Relaxed structures from a DFT study of the aqueous cleavage of the Sn-O bond of Sn(OH)3-OSn(OH)3 (a cluster model of SnO2) by HF; 1 further explicit water

They can include metastable forms and fragments. Learned potentials proposed many of the starting structures.

The reactants' complex (1 F, 9 H, 8 O and 2 Sn atoms, singlet), relaxed in B3LYP-D4 in a continuum of water:
20
pbc="F F F"
O -1.195 1.165 1.822
Sn -1.336 -0.785 1.369
O -3.095 -1.547 1.832
O -0.068 -1.905 2.38
O -1.017 -0.747 -0.57
Sn 0.406 0.223 -1.568
O 0.044 1.495 -3.05
O 2.114 0.273 -0.468
O 0.98 -1.28 -2.777
F 2.418 -1.46 1.199
O -0.07 2.09 -0.376
H -0.825 1.334 2.706
H -3.825 -0.988 1.513
H 0.839 -1.792 2.016
H 0.164 1.051 -3.906
H 2.238 1.13 -0.025
H 1.096 -2.107 -2.282
H 2.288 -0.734 0.496
H -0.678 2.698 -0.83
H -0.479 1.885 0.519

The products' complex (1 F, 9 H, 8 O and 2 Sn atoms, singlet), relaxed in B3LYP-D4 in a continuum of water:
20
pbc="F F F"
O 1.058 0.156 -1.577
Sn -0.422 -1.336 -0.851
O 0.727 -1.446 0.798
O 0.181 -2.268 -2.506
O -1.653 0.25 -0.949
Sn 0.323 2.127 1.55
O 1.464 2.316 -0.076
O 0.876 0.574 2.616
O -1.524 2.219 0.905
F 0.576 3.68 2.703
O -1.792 -2.751 -0.373
H 1.924 -0.224 -1.802
H 0.487 -2.242 1.303
H -0.268 -3.126 -2.585
H 2.411 2.39 0.138
H 0.849 -0.212 2.002
H -1.628 1.509 0.21
H 1.241 0.974 -1.024
H -2.255 -2.53 0.451
H -2.575 -0.06 -0.932

An intermediate (1 F, 9 H, 8 O and 2 Sn atoms, singlet), relaxed in B3LYP-D4 in a continuum of water:
20
pbc="F F F"
O -0.445 2.916 1.348
Sn 0.307 1.078 1.472
O 2.116 0.412 1.02
O -1.075 -0.546 1.688
O -0.304 0.914 -0.563
Sn -0.148 -0.716 -1.916
O 1.813 -0.586 -1.564
O -1.241 -1.73 -0.56
O -1.071 0.423 -3.253
F 0.024 -2.315 -3.127
O 0.514 1.152 3.473
H -0.441 3.341 2.221
H 2.137 0.054 0.1
H -0.939 -1.11 2.47
H 2.296 -1.356 -1.906
H -1.204 -2.695 -0.669
H -1.203 -0.06 -4.085
H -1.178 -1.139 0.852
H 1.023 0.395 3.806
H -0.982 1.567 -0.807
